Relaxed structures from a DFT study of the reaction O-Zr(C5H5)(NMe2)2* + H2O + H2O → O-Zr(C5H5)(NMe2)(OH)* + HNMe2 + H2O (co-reactant's ligand exchange; following O-H* + ZrCp(NMe2)3 → O-Zr(C5H5)(NMe2)2* + HNMe2; the grafted Zr is bonded to one O of the surface) on α-cristobalite SiO2(101) with 4.9 single silanols per nm²

They can include metastable forms and reference structures, such as a clean host or a free molecule. Learned potentials proposed many of the starting structures, and made any amorphous part.

A slab (C9H36N2O66Si32Zr), relaxed in r2SCAN+rVV10 with the first 40 atoms held:
146
Lattice="12.8567 0 0 -2.0524 12.6918 0 0 0 27.5" pbc="T T F"
H 7.08 2.814 6
H 3.353 5.987 6
H -0.375 9.16 6
H 8.755 12.333 6
H 1.73 0.184 6.474
H 10.859 3.357 6.474
H 7.132 6.53 6.474
H 3.405 9.703 6.474
O 5.86 1.102 7.332
O 2.133 4.275 7.332
O 11.262 7.448 7.332
O 7.535 10.621 7.332
Si 6.589 2.542 7.355
Si 2.862 5.715 7.355
Si -0.866 8.888 7.355
Si 8.264 12.061 7.355
Si 2.254 0.295 7.843
O 9.267 0.518 7.773
Si 11.383 3.467 7.843
O 5.539 3.691 7.773
Si 7.656 6.64 7.843
O 1.812 6.864 7.773
Si 3.929 9.813 7.843
O 10.941 10.037 7.773
O 0 2.816 7.898
O 9.129 5.989 7.898
O 5.402 9.162 7.898
O 1.675 12.335 7.898
Si 5.232 0.017 8.345
O 2.383 1.84 8.29
Si 1.505 3.19 8.345
O 11.512 5.013 8.29
Si 10.634 6.363 8.345
O 7.785 8.186 8.29
Si 6.907 9.536 8.345
O 4.058 11.358 8.29
O 7.806 2.577 8.414
O 4.078 5.75 8.414
O 0.351 8.923 8.414
O 9.481 12.096 8.414
Si 9.1 1.72 8.847
Si 5.372 4.894 8.844
Si 1.651 8.065 8.849
O 10.408 2.67 8.868
O 6.684 5.839 8.867
O 2.955 9.019 8.863
Si 10.778 11.238 8.852
O -0.774 12.191 8.865
O 5.267 0.629 9.842
O 1.516 3.803 9.842
O 10.702 6.984 9.835
O 7 10.162 9.824
O 8.847 1.163 10.339
O 5.108 4.34 10.336
O 1.468 7.477 10.34
O 10.576 10.661 10.349
O 5.612 8.39 11.171
Si 4.688 0.343 11.324
Si 0.989 3.542 11.347
O 9.374 5.235 11.254
Si 10.12 6.672 11.301
Si 6.356 9.826 11.255
O 1.84 11.631 11.297
O 0.25 2.106 11.393
O 5.305 10.992 11.606
O 3.693 1.535 11.745
O 9.043 7.821 11.678
O 10.927 0.653 11.845
Si 9.443 1.269 11.837
O 7.211 3.812 11.792
Si 5.737 4.463 11.816
O -0.046 4.711 11.768
Si 2.023 7.665 11.848
Si -1.72 10.819 11.86
O 3.499 7.019 12.001
O -0.252 10.173 11.991
Si 8.697 4.184 12.279
O 5.899 6.012 12.284
Si 5.034 7.379 12.301
O 2.158 9.217 12.258
O -1.639 12.361 12.326
O 5.897 0.318 12.405
Si 12.402 1.04 12.391
O 9.534 2.809 12.352
O 2.225 3.596 12.387
O 11.271 6.695 12.429
O 7.507 9.805 12.393
Si 1.273 10.57 12.386
O 8.482 0.422 12.821
Si 3.502 2.708 12.845
O 1.021 6.904 12.849
Si 8.857 9.002 12.765
O 10.125 9.993 12.836
Si 5.152 12.128 12.751
O 4.81 3.668 12.86
Si -0.237 5.891 12.868
O 8.693 4.811 13.791
O 5.156 8.119 13.759
O 12.226 1.605 13.884
H 8.494 5.746 13.908
O 1.393 11.165 13.865
H 4.86 10.424 14.117
H 6.017 8.081 14.192
O 8.594 8.297 14.223
O 5.002 11.377 14.185
O 3.183 2.166 14.317
H 0.048 2.127 14.425
O -0.346 5.356 14.38
H 11.77 4.741 14.671
H 10.995 2.82 14.752
H 9.904 3.913 14.866
H 9.238 8.46 14.915
H 10.857 11.819 14.924
H 1.515 0.099 14.996
H 3.573 1.443 14.955
H 1.807 2.832 15.062
H 0.703 3.935 15.14
H 3.062 8.747 15.14
O 10.76 3.635 15.226
O 0.897 3.013 15.379
H 5.963 0.338 15.47
C -1.256 12.231 15.615
H 5.588 2.006 15.93
Zr 1.353 11.301 15.859
C 2.768 9.239 16.056
N 4.016 0.622 16.233
C 5.44 0.952 16.204
H 0.3 0.276 16.258
H 10.535 9.988 16.418
H 4.395 10.732 16.377
N -0.598 11.183 16.383
H 0.85 8.232 16.56
C 3.477 10.275 16.712
C 1.601 8.967 16.809
H 3.452 2.479 17.081
C -1.555 10.385 17.103
H 5.913 0.794 17.183
H 2.273 1.184 17.291
C 3.341 1.403 17.27
H -1.076 9.542 17.597
C 1.595 9.833 17.93
C 2.751 10.639 17.87
H 10.769 10.977 17.86
H 3.759 1.196 18.264
H 3.026 11.412 18.573
H 0.834 9.885 18.692

A slab (C9H36N2O66Si32Zr), relaxed in r2SCAN+rVV10 with the first 40 atoms held:
146
Lattice="12.8567 0 0 -2.0524 12.6918 0 0 0 27.5" pbc="T T F"
H 7.08 2.814 6
H 3.353 5.987 6
H -0.375 9.16 6
H 8.755 12.333 6
H 1.73 0.184 6.474
H 10.859 3.357 6.474
H 7.132 6.53 6.474
H 3.405 9.703 6.474
O 5.86 1.102 7.332
O 2.133 4.275 7.332
O 11.262 7.448 7.332
O 7.535 10.621 7.332
Si 6.589 2.542 7.355
Si 2.862 5.715 7.355
Si -0.866 8.888 7.355
Si 8.264 12.061 7.355
Si 2.254 0.295 7.843
O 9.267 0.518 7.773
Si 11.383 3.467 7.843
O 5.539 3.691 7.773
Si 7.656 6.64 7.843
O 1.812 6.864 7.773
Si 3.929 9.813 7.843
O 10.941 10.037 7.773
O 0 2.816 7.898
O 9.129 5.989 7.898
O 5.402 9.162 7.898
O 1.675 12.335 7.898
Si 5.232 0.017 8.345
O 2.383 1.84 8.29
Si 1.505 3.19 8.345
O 11.512 5.013 8.29
Si 10.634 6.363 8.345
O 7.785 8.186 8.29
Si 6.907 9.536 8.345
O 4.058 11.358 8.29
O 7.806 2.577 8.414
O 4.078 5.75 8.414
O 0.351 8.923 8.414
O 9.481 12.096 8.414
Si 9.099 1.719 8.84
Si 1.652 8.066 8.85
O 10.409 2.666 8.868
Si 5.377 4.893 8.85
O 6.682 5.845 8.864
O 2.954 9.022 8.863
Si 10.777 11.238 8.853
O -0.775 12.192 8.865
O 5.249 0.638 9.843
O 1.518 3.807 9.838
O 10.691 6.99 9.829
O 6.992 10.179 9.817
O 8.829 1.125 10.315
O 5.169 4.329 10.349
O 1.483 7.482 10.346
O 10.564 10.671 10.351
O 5.59 8.453 11.193
Si 4.664 0.374 11.325
Si 0.953 3.577 11.331
O 9.32 5.301 11.282
Si 10.087 6.722 11.298
Si 6.348 9.882 11.256
O 1.803 11.669 11.301
O 0.202 2.145 11.388
O 9.043 7.908 11.641
O 5.306 11.066 11.59
O -0.067 4.762 11.722
O 10.9 0.624 11.834
Si 9.431 1.289 11.8
O 3.673 1.571 11.758
Si 5.759 4.498 11.849
O 7.229 3.853 11.949
Si 2.013 7.69 11.861
Si 11.103 10.834 11.869
O -0.283 10.193 12.005
O 3.494 7.072 12.057
O 9.592 2.836 12.225
Si 8.755 4.219 12.348
O 5.885 6.058 12.267
Si 5.038 7.429 12.325
O 2.127 9.248 12.257
O -1.648 12.389 12.312
O 5.866 0.353 12.415
Si 12.368 1.047 12.354
O 2.174 3.624 12.391
O 11.259 6.774 12.407
O 7.496 9.899 12.394
Si 1.241 10.598 12.383
Si 5.14 12.185 12.746
O 8.451 0.509 12.829
Si 3.471 2.76 12.835
Si -0.283 5.93 12.835
O 1.002 6.919 12.85
Si 8.816 9.04 12.77
O 4.772 3.721 12.864
O 10.086 10.04 12.855
O 8.895 4.833 13.837
O 5.212 8.155 13.786
O 12.169 1.617 13.86
O 1.365 11.2 13.862
H 4.952 10.472 14.13
H 6.106 8.122 14.155
O 8.479 8.34 14.204
O 5 11.435 14.183
H -0.025 2.163 14.34
O 3.116 2.238 14.321
O -0.555 5.348 14.309
H 8.858 7.466 14.358
H 9.324 4.221 14.478
H 10.699 2.433 14.728
H 0.051 4.68 14.675
H 3.5 1.499 14.942
H 10.816 11.773 14.89
H 1.451 0.091 14.975
H 1.81 2.926 15.009
H 3.077 8.802 15.122
H 9.336 2.107 15.326
O 10.006 2.798 15.308
O 0.902 3.224 15.293
H 5.887 0.408 15.435
C -1.31 12.201 15.585
Zr 1.318 11.312 15.846
H 5.504 2.062 15.938
C 2.767 9.279 16.041
H 0.215 0.227 16.23
N 3.947 0.654 16.222
C 5.368 1.001 16.189
H 0.838 3.077 16.24
H 10.552 9.896 16.337
H 4.369 10.79 16.383
N -0.635 11.172 16.36
H 0.853 8.248 16.518
C 3.456 10.319 16.711
C 1.598 8.985 16.783
C -1.587 10.332 17.046
H 3.355 2.489 17.099
H 5.852 0.822 17.159
H 2.213 1.14 17.318
C 3.273 1.406 17.275
H -1.087 9.517 17.565
H 10.691 10.906 17.783
C 1.572 9.84 17.912
C 2.717 10.663 17.867
H 3.708 1.206 18.264
H 2.977 11.432 18.581
H 0.803 9.875 18.668

A slab (C9H36N2O66Si32Zr), relaxed in r2SCAN+rVV10 with the first 40 atoms held:
146
Lattice="12.8567 0 0 -2.0524 12.6918 0 0 0 27.5" pbc="T T F"
H 7.08 2.814 6
H 3.353 5.987 6
H -0.375 9.16 6
H 8.755 12.333 6
H 1.73 0.184 6.474
H 10.859 3.357 6.474
H 7.132 6.53 6.474
H 3.405 9.703 6.474
O 5.86 1.102 7.332
O 2.133 4.275 7.332
O 11.262 7.448 7.332
O 7.535 10.621 7.332
Si 6.589 2.542 7.355
Si 2.862 5.715 7.355
Si -0.866 8.888 7.355
Si 8.264 12.061 7.355
Si 2.254 0.295 7.843
O 9.267 0.518 7.773
Si 11.383 3.467 7.843
O 5.539 3.691 7.773
Si 7.656 6.64 7.843
O 1.812 6.864 7.773
Si 3.929 9.813 7.843
O 10.941 10.037 7.773
O 0 2.816 7.898
O 9.129 5.989 7.898
O 5.402 9.162 7.898
O 1.675 12.335 7.898
Si 5.232 0.017 8.345
O 2.383 1.84 8.29
Si 1.505 3.19 8.345
O 11.512 5.013 8.29
Si 10.634 6.363 8.345
O 7.785 8.186 8.29
Si 6.907 9.536 8.345
O 4.058 11.358 8.29
O 7.806 2.577 8.414
O 4.078 5.75 8.414
O 0.351 8.923 8.414
O 9.481 12.096 8.414
Si 9.1 1.72 8.845
Si 1.651 8.066 8.847
Si 10.778 11.237 8.846
O 10.408 2.67 8.868
Si 5.376 4.892 8.853
O 6.683 5.843 8.865
O 2.955 9.019 8.863
O -0.776 12.193 8.865
O 5.253 0.641 9.839
O 1.505 3.832 9.828
O 10.674 6.977 9.834
O 6.998 10.165 9.825
O 8.85 1.151 10.332
O 1.468 7.482 10.34
O 10.574 10.638 10.332
O 5.171 4.335 10.357
O 5.626 8.399 11.185
Si 4.679 0.368 11.327
Si 0.966 3.586 11.33
Si 10.101 6.713 11.312
Si 6.356 9.842 11.26
O 1.836 11.653 11.301
O 0.22 2.149 11.357
O 9.367 5.271 11.355
O 5.297 11.004 11.605
O 9.035 7.879 11.663
O 10.936 0.623 11.83
Si 9.455 1.258 11.825
O 3.681 1.554 11.762
O -0.063 4.755 11.763
Si 2.033 7.681 11.843
Si -1.704 10.816 11.831
O 7.233 3.834 11.94
Si 5.752 4.467 11.862
O 3.506 7.032 11.993
O -0.243 10.159 11.968
O 2.174 9.234 12.247
O -1.592 12.374 12.239
Si 12.422 1.03 12.321
O 9.579 2.794 12.326
O 5.893 6.023 12.315
Si 5.037 7.392 12.312
O 5.899 0.344 12.397
O 2.2 3.632 12.363
Si 8.749 4.176 12.376
O 11.29 6.808 12.395
O 7.501 9.844 12.408
Si 1.273 10.578 12.379
Si 5.146 12.144 12.747
O 8.489 0.424 12.816
Si -0.263 5.953 12.845
O 1.034 6.922 12.85
Si 8.858 9.047 12.767
O 10.13 10.037 12.83
Si 3.456 2.734 12.853
O 4.777 3.682 12.877
O 12.28 1.553 13.841
O 5.142 8.141 13.768
O 8.867 4.71 13.915
O 1.365 11.167 13.861
H 8.661 5.635 14.083
H 4.86 10.443 14.117
H 5.993 8.087 14.218
O 8.615 8.361 14.235
O 4.979 11.399 14.184
H 0.074 2.127 14.295
O 3.055 2.206 14.312
O -0.575 5.453 14.338
H -0.003 4.788 14.767
H 9.359 8.37 14.841
H 3.447 1.475 14.86
H 10.788 11.744 14.872
H 1.427 0.052 14.997
H 10.817 2.321 14.978
H 2.978 8.699 15.052
H 10.192 3.676 15.278
H 5.849 0.272 15.551
O 0.428 3.31 15.558
C -1.344 12.152 15.585
O 10.649 2.938 15.707
H 5.439 1.945 15.95
H -0.474 3.2 15.946
Zr 1.283 11.243 15.858
C 2.685 9.158 15.985
H 0.177 0.168 16.237
H 1.107 3.081 16.198
N 3.899 0.536 16.312
C 5.312 0.899 16.265
H 10.46 9.892 16.341
N -0.683 11.103 16.346
H 0.759 8.151 16.449
H 4.322 10.631 16.355
C 1.518 8.869 16.726
C 3.4 10.17 16.674
H 3.263 2.414 17.04
C -1.64 10.282 17.039
H 5.795 0.79 17.247
H 2.14 1.064 17.341
C 3.195 1.345 17.294
H -1.156 9.435 17.523
C 2.676 10.5 17.843
H 10.671 10.853 17.803
C 1.513 9.7 17.874
H 3.619 1.227 18.301
H 0.752 9.731 18.638
H 2.956 11.247 18.572

A slab (C9H36N2O66Si32Zr), relaxed in r2SCAN+rVV10 with the first 40 atoms held:
146
Lattice="12.8567 0 0 -2.0524 12.6918 0 0 0 27.5" pbc="T T F"
H 7.08 2.814 6
H 3.353 5.987 6
H -0.375 9.16 6
H 8.755 12.333 6
H 1.73 0.184 6.474
H 10.859 3.357 6.474
H 7.132 6.53 6.474
H 3.405 9.703 6.474
O 5.86 1.102 7.332
O 2.133 4.275 7.332
O 11.262 7.448 7.332
O 7.535 10.621 7.332
Si 6.589 2.542 7.355
Si 2.862 5.715 7.355
Si -0.866 8.888 7.355
Si 8.264 12.061 7.355
Si 2.254 0.294 7.843
O 9.266 0.518 7.774
Si 11.383 3.467 7.843
O 5.539 3.691 7.774
Si 7.656 6.64 7.843
O 1.812 6.864 7.774
Si 3.929 9.813 7.843
O 10.942 10.037 7.774
O 0 2.816 7.898
O 9.129 5.989 7.898
O 5.402 9.162 7.898
O 1.675 12.335 7.898
Si 5.232 0.017 8.345
O 2.383 1.84 8.29
Si 1.505 3.19 8.345
O 11.512 5.013 8.29
Si 10.634 6.363 8.345
O 7.785 8.186 8.29
Si 6.907 9.536 8.345
O 4.058 11.358 8.29
O 7.806 2.577 8.414
O 4.078 5.75 8.414
O 0.351 8.923 8.414
O 9.48 12.096 8.414
Si 9.1 1.72 8.848
Si 5.371 4.894 8.844
Si 1.651 8.065 8.849
O 10.409 2.67 8.868
O 6.684 5.839 8.867
O 2.955 9.018 8.863
Si 10.778 11.238 8.853
O -0.774 12.191 8.865
O 5.268 0.63 9.842
O 1.516 3.803 9.842
O 10.703 6.983 9.835
O 7.001 10.163 9.824
O 8.848 1.164 10.34
O 5.108 4.34 10.336
O 1.468 7.477 10.34
O 10.574 10.662 10.35
O 5.619 8.388 11.169
Si 4.69 0.341 11.323
Si 0.991 3.541 11.348
O 9.38 5.232 11.257
Si 10.124 6.67 11.302
Si 6.36 9.825 11.255
O 1.842 11.629 11.292
O 0.254 2.104 11.393
O 5.306 10.988 11.608
O 3.694 1.532 11.748
O 9.044 7.817 11.677
O 10.929 0.654 11.844
Si 9.444 1.268 11.838
O 7.214 3.812 11.787
Si 5.739 4.462 11.815
O -0.044 4.708 11.771
Si 2.025 7.665 11.847
Si -1.72 10.818 11.861
O 3.502 7.02 11.996
O -0.251 10.172 11.987
Si 8.698 4.183 12.28
O 5.9 6.011 12.285
Si 5.037 7.379 12.299
O 2.159 9.217 12.258
O -1.639 12.359 12.329
O 5.899 0.315 12.404
Si 12.404 1.04 12.391
O 9.533 2.807 12.356
O 2.228 3.595 12.386
O 11.276 6.696 12.427
O 7.513 9.805 12.392
Si 1.273 10.57 12.383
O 8.484 0.419 12.821
Si 3.505 2.706 12.845
Si 8.86 8.998 12.764
O 10.128 9.989 12.838
Si 5.154 12.126 12.751
O 4.814 3.665 12.859
Si -0.234 5.891 12.87
O 1.026 6.902 12.85
O 8.688 4.809 13.792
O 5.158 8.12 13.757
O 12.227 1.607 13.883
H 8.504 5.748 13.91
O 1.392 11.168 13.861
H 4.859 10.423 14.119
H 6.018 8.079 14.19
O 8.6 8.28 14.216
O 5.003 11.376 14.186
O 3.186 2.168 14.319
H 0.05 2.127 14.426
O -0.344 5.359 14.383
H 11.772 4.745 14.674
H 10.995 2.825 14.754
H 9.903 3.917 14.869
H 9.201 8.497 14.933
H 10.852 11.819 14.924
H 1.514 0.096 14.995
H 3.575 1.444 14.951
H 1.809 2.833 15.066
H 0.705 3.934 15.145
H 3.067 8.753 15.12
O 10.76 3.64 15.228
O 0.899 3.012 15.383
H 5.965 0.334 15.479
C -1.257 12.227 15.614
Zr 1.352 11.294 15.855
H 5.59 1.998 15.952
C 2.769 9.235 16.04
N 4.016 0.613 16.239
C 5.44 0.942 16.216
H 0.303 0.272 16.261
H 10.531 9.983 16.408
H 4.394 10.727 16.381
N -0.6 11.175 16.376
H 0.851 8.22 16.529
C 3.475 10.266 16.709
C 1.601 8.954 16.787
H 3.458 2.47 17.089
C -1.557 10.375 17.093
H 5.911 0.776 17.195
H 2.267 1.184 17.282
C 3.337 1.395 17.272
H -1.077 9.528 17.58
C 1.589 9.809 17.916
C 2.745 10.617 17.868
H 10.771 10.962 17.856
H 3.744 1.181 18.269
H 3.016 11.383 18.58
H 0.827 9.851 18.678

A slab (C7H27NO65Si32Zr), relaxed in r2SCAN+rVV10 with the first 40 atoms held:
133
Lattice="12.8567 0 0 -2.0524 12.6918 0 0 0 27.5" pbc="T T F"
H 7.08 2.814 6
H 3.353 5.987 6
H -0.375 9.16 6
H 8.755 12.333 6
H 1.73 0.184 6.474
H 10.859 3.357 6.474
H 7.132 6.53 6.474
H 3.405 9.703 6.474
O 5.86 1.102 7.332
O 2.133 4.275 7.332
O 11.262 7.448 7.332
O 7.535 10.621 7.332
Si 6.589 2.542 7.355
Si 2.862 5.715 7.355
Si -0.866 8.888 7.355
Si 8.264 12.061 7.355
Si 2.254 0.295 7.843
O 9.267 0.518 7.773
Si 11.383 3.467 7.843
O 5.539 3.691 7.773
Si 7.656 6.64 7.843
O 1.812 6.864 7.773
Si 3.929 9.813 7.843
O 10.941 10.037 7.773
O 0 2.816 7.898
O 9.129 5.989 7.898
O 5.402 9.162 7.898
O 1.675 12.335 7.898
Si 5.232 0.017 8.345
O 2.383 1.84 8.29
Si 1.505 3.19 8.345
O 11.512 5.013 8.29
Si 10.634 6.363 8.345
O 7.785 8.186 8.29
Si 6.907 9.536 8.345
O 4.058 11.358 8.29
O 7.806 2.577 8.414
O 4.078 5.75 8.414
O 0.351 8.923 8.414
O 9.481 12.096 8.414
Si 10.773 11.237 8.847
Si 9.109 1.72 8.851
O 10.408 2.679 8.862
Si 5.378 4.891 8.85
O 6.68 5.848 8.863
Si 1.651 8.064 8.853
O 2.952 9.021 8.864
O -0.775 12.185 8.867
O 5.242 0.644 9.837
O 1.534 3.829 9.823
O 10.683 7.012 9.818
O 6.906 10.182 9.827
O 5.197 4.299 10.342
O 1.475 7.469 10.346
O 10.499 10.658 10.328
O 8.959 1.149 10.355
O 0.155 2.111 11.248
O 9.242 5.318 11.198
Si 4.607 0.392 11.301
Si 0.897 3.552 11.273
Si 10.018 6.738 11.254
O 5.5 8.511 11.265
Si 6.283 9.928 11.292
O 1.764 11.671 11.263
O -0.149 4.734 11.626
O 8.986 7.926 11.601
O 3.603 1.6 11.683
O 5.272 11.118 11.699
Si 11.064 10.803 11.834
Si 9.453 1.363 11.884
Si 5.705 4.513 11.864
Si 1.958 7.672 11.879
O -0.328 10.139 11.899
O 10.921 0.744 12.145
O 7.18 3.898 12.09
O 3.433 7.066 12.129
O 5.828 6.08 12.22
O 9.577 2.93 12.262
Si 8.719 4.292 12.344
O 2.055 9.235 12.263
Si 1.169 10.589 12.317
O -1.635 12.356 12.258
O 5.782 0.394 12.414
Si 12.482 1.068 12.377
O 2.061 3.599 12.39
O 11.176 6.746 12.385
Si 4.981 7.445 12.374
O 7.477 9.933 12.383
Si -0.363 5.882 12.749
O 8.389 0.61 12.829
Si 3.387 2.761 12.799
O 4.673 3.744 12.839
O 0.914 6.873 12.829
Si 8.773 9.046 12.751
O 10.064 10.021 12.842
Si 5.083 12.284 12.81
O 8.918 5.01 13.799
O 1.21 11.209 13.789
O -0.111 1.722 13.85
O 5.181 8.069 13.862
H 0.818 1.758 14.127
H 9.814 4.958 14.16
O -0.711 5.195 14.186
H 8.683 7.385 14.242
H 6.092 8.211 14.151
O 8.434 8.314 14.166
O 3.032 2.162 14.257
O 4.959 11.739 14.328
H -0.312 4.339 14.37
H 4.344 11.027 14.587
H 3.728 1.706 14.791
H 1.702 8.878 15.15
H 5.591 0.574 15.272
H 3.336 8.24 15.299
H -1.507 12.121 15.28
O 4.715 0.625 15.682
Zr 1.638 11.595 15.675
C 2.58 8.847 15.807
N 3.08 10.194 16.073
C -0.859 11.939 16.125
H -0.848 9.717 16.258
H 5.023 9.609 16.64
C -0.506 10.669 16.639
H 1.829 1.295 16.727
H 2.284 8.34 16.736
C 1.863 0.228 16.889
C 4.177 10.195 17.022
H 4.527 11.213 17.198
C 0.379 10.865 17.731
C 0.574 12.258 17.881
H 3.879 9.755 17.984
H 0.822 10.09 18.337
H 3.268 0.045 18.607

A slab (C7H27NO65Si32Zr), relaxed in r2SCAN+rVV10 with the first 40 atoms held:
133
Lattice="12.8567 0 0 -2.0524 12.6918 0 0 0 27.5" pbc="T T F"
H 7.08 2.814 6
H 3.353 5.987 6
H -0.375 9.16 6
H 8.755 12.333 6
H 1.73 0.184 6.474
H 10.859 3.357 6.474
H 7.132 6.53 6.474
H 3.405 9.703 6.474
O 5.86 1.102 7.332
O 2.133 4.275 7.332
O 11.262 7.448 7.332
O 7.535 10.621 7.332
Si 6.589 2.542 7.355
Si 2.862 5.715 7.355
Si -0.866 8.888 7.355
Si 8.264 12.061 7.355
Si 2.254 0.295 7.843
O 9.267 0.518 7.773
Si 11.383 3.467 7.843
O 5.539 3.691 7.773
Si 7.656 6.64 7.843
O 1.812 6.864 7.773
Si 3.929 9.813 7.843
O 10.941 10.037 7.773
O 0 2.816 7.898
O 9.129 5.989 7.898
O 5.402 9.162 7.898
O 1.675 12.335 7.898
Si 5.232 0.017 8.345
O 2.383 1.84 8.29
Si 1.505 3.19 8.345
O 11.512 5.013 8.29
Si 10.634 6.363 8.345
O 7.785 8.186 8.29
Si 6.907 9.536 8.345
O 4.058 11.358 8.29
O 7.806 2.577 8.414
O 4.078 5.75 8.414
O 0.351 8.923 8.414
O 9.481 12.096 8.414
Si 5.378 4.891 8.85
Si 10.773 11.237 8.847
Si 9.11 1.721 8.851
O 10.408 2.679 8.862
O 6.68 5.848 8.863
Si 1.651 8.064 8.853
O 2.951 9.022 8.864
O -0.774 12.185 8.867
O 5.242 0.642 9.838
O 1.535 3.831 9.823
O 10.683 7.012 9.818
O 6.906 10.183 9.827
O 5.197 4.298 10.341
O 1.475 7.468 10.346
O 10.499 10.66 10.329
O 8.958 1.15 10.355
O 0.156 2.11 11.244
O 9.242 5.319 11.198
Si 4.607 0.391 11.303
Si 0.896 3.552 11.271
Si 10.018 6.738 11.254
O 5.498 8.511 11.262
Si 6.282 9.929 11.292
O 1.763 11.671 11.267
O -0.151 4.732 11.624
O 8.987 7.926 11.6
O 3.605 1.601 11.683
O 5.271 11.118 11.7
Si 11.063 10.805 11.835
Si 9.452 1.364 11.884
Si 5.704 4.513 11.864
Si 1.958 7.671 11.879
O -0.33 10.14 11.9
O 10.921 0.746 12.145
O 7.179 3.898 12.091
O 3.433 7.066 12.13
O 5.829 6.081 12.217
O 9.576 2.931 12.262
Si 8.718 4.293 12.344
O 2.053 9.233 12.264
Si 1.168 10.588 12.319
O -1.636 12.357 12.261
O 5.781 0.393 12.417
Si 12.482 1.07 12.376
O 2.059 3.599 12.388
O 11.176 6.746 12.385
Si 4.981 7.446 12.373
O 7.476 9.932 12.383
Si -0.364 5.88 12.748
O 8.388 0.61 12.829
Si 3.386 2.763 12.798
O 4.671 3.746 12.839
O 0.913 6.87 12.828
Si 8.772 9.046 12.751
O 10.062 10.022 12.842
Si 5.083 12.283 12.812
O -0.111 1.731 13.846
O 8.917 5.011 13.799
O 1.21 11.204 13.793
O 5.186 8.07 13.86
H 0.817 1.774 14.121
H 6.098 8.21 14.147
H 9.813 4.96 14.16
O -0.712 5.191 14.184
H 8.682 7.384 14.241
O 8.433 8.313 14.165
O 3.031 2.164 14.257
O 4.961 11.739 14.331
H -0.322 4.328 14.361
H 4.347 11.029 14.594
H 3.73 1.715 14.791
H 1.762 8.841 15.134
H 5.597 0.588 15.267
H -1.488 12.228 15.297
H 3.402 8.241 15.361
O 4.721 0.641 15.677
Zr 1.64 11.612 15.672
C 2.615 8.843 15.824
N 3.077 10.206 16.075
C -0.845 12 16.134
H -0.892 9.776 16.188
C -0.526 10.704 16.604
H 5.018 9.678 16.704
H 1.895 1.317 16.809
H 2.296 8.351 16.754
C 1.902 0.244 16.934
C 4.148 10.248 17.054
H 4.47 11.277 17.223
C 0.362 10.839 17.702
C 0.593 12.22 17.902
H 3.834 9.816 18.015
H 0.784 10.031 18.281
H 1.245 12.655 18.646

A slab (C7H27NO65Si32Zr), relaxed in r2SCAN+rVV10 with the first 40 atoms held:
133
Lattice="12.8567 0 0 -2.0524 12.6918 0 0 0 27.5" pbc="T T F"
H 7.08 2.814 6
H 3.353 5.987 6
H -0.375 9.16 6
H 8.755 12.333 6
H 1.73 0.184 6.474
H 10.859 3.357 6.474
H 7.132 6.53 6.474
H 3.405 9.703 6.474
O 5.86 1.102 7.332
O 2.133 4.275 7.332
O 11.262 7.448 7.332
O 7.535 10.621 7.332
Si 6.589 2.542 7.355
Si 2.862 5.715 7.355
Si -0.866 8.888 7.355
Si 8.264 12.061 7.355
Si 2.254 0.295 7.843
O 9.267 0.518 7.773
Si 11.383 3.467 7.843
O 5.539 3.691 7.773
Si 7.656 6.64 7.843
O 1.812 6.864 7.773
Si 3.929 9.813 7.843
O 10.941 10.037 7.773
O 0 2.816 7.898
O 9.129 5.989 7.898
O 5.402 9.162 7.898
O 1.675 12.335 7.898
Si 5.232 0.017 8.345
O 2.383 1.84 8.29
Si 1.505 3.19 8.345
O 11.512 5.013 8.29
Si 10.634 6.363 8.345
O 7.785 8.186 8.29
Si 6.907 9.536 8.345
O 4.058 11.358 8.29
O 7.806 2.577 8.414
O 4.078 5.75 8.414
O 0.351 8.923 8.414
O 9.481 12.096 8.414
Si 9.104 1.72 8.848
Si 10.773 11.237 8.846
O 10.408 2.672 8.865
Si 5.379 4.893 8.854
O 6.682 5.848 8.863
Si 1.65 8.066 8.854
O 2.955 9.018 8.864
O -0.774 12.186 8.867
O 5.236 0.636 9.845
O 1.538 3.818 9.825
O 10.684 7.004 9.824
O 6.97 10.166 9.824
O 8.885 1.15 10.341
O 10.513 10.653 10.329
O 5.205 4.333 10.36
O 1.456 7.509 10.362
O 9.295 5.275 11.213
O 5.523 8.469 11.209
Si 4.632 0.369 11.324
O 0.146 2.129 11.282
Si 0.925 3.548 11.289
Si 10.04 6.71 11.265
Si 6.306 9.887 11.259
O 1.789 11.645 11.271
O -0.114 4.743 11.627
O 8.99 7.884 11.624
O 5.283 11.083 11.59
O 3.631 1.559 11.754
Si 11.06 10.812 11.839
Si 9.43 1.313 11.856
Si 5.71 4.521 11.889
Si 1.947 7.691 11.894
O -0.33 10.152 11.941
O 10.904 0.677 11.983
O 7.194 3.922 12.096
O 3.428 7.086 12.098
O 9.559 2.868 12.283
O 5.813 6.085 12.298
O 2.04 9.24 12.343
O -1.65 12.361 12.272
O 5.821 0.34 12.425
Si 12.431 1.06 12.36
O 2.111 3.607 12.374
Si 8.743 4.258 12.356
O 11.196 6.739 12.397
Si 4.971 7.458 12.354
O 7.46 9.881 12.395
Si 1.171 10.608 12.351
O 8.41 0.523 12.828
Si 3.404 2.746 12.844
Si -0.344 5.871 12.761
Si 8.779 9.02 12.756
O 10.052 10.019 12.837
Si 5.108 12.19 12.762
O 4.697 3.728 12.853
O 0.922 6.877 12.852
O 12.571 1.718 13.833
O 8.959 4.971 13.812
O 5.144 8.192 13.808
O 1.192 11.3 13.8
H 4.882 10.472 14.147
H 9.861 4.921 14.158
O -0.689 5.165 14.189
H 6.041 8.182 14.169
O 8.483 8.306 14.194
O 4.984 11.431 14.193
O 3.044 2.238 14.318
H 8.713 7.37 14.254
H -0.282 4.308 14.36
H 0.148 1.145 14.498
H 3.448 1.534 14.871
H 0.621 8.472 14.917
O -1.357 12.434 15.5
Zr 0.447 11.595 15.603
H 10.644 12.059 15.72
H 3.444 12.317 15.659
C 0.505 9.058 15.817
H 11.154 9.225 16.022
H 5.596 1.299 16.203
N 3.672 0.438 16.338
C 5.121 0.329 16.403
C -0.716 9.458 16.4
H 2.614 9.473 16.398
C 1.559 9.588 16.6
H 3.543 2.363 17.193
H 2.061 1.408 17.286
C 3.15 1.35 17.347
H 3.404 12.689 17.397
C -0.42 10.228 17.553
C 0.987 10.303 17.683
H -1.142 10.685 18.214
H 3.43 1.031 18.361
H 1.529 10.822 18.459
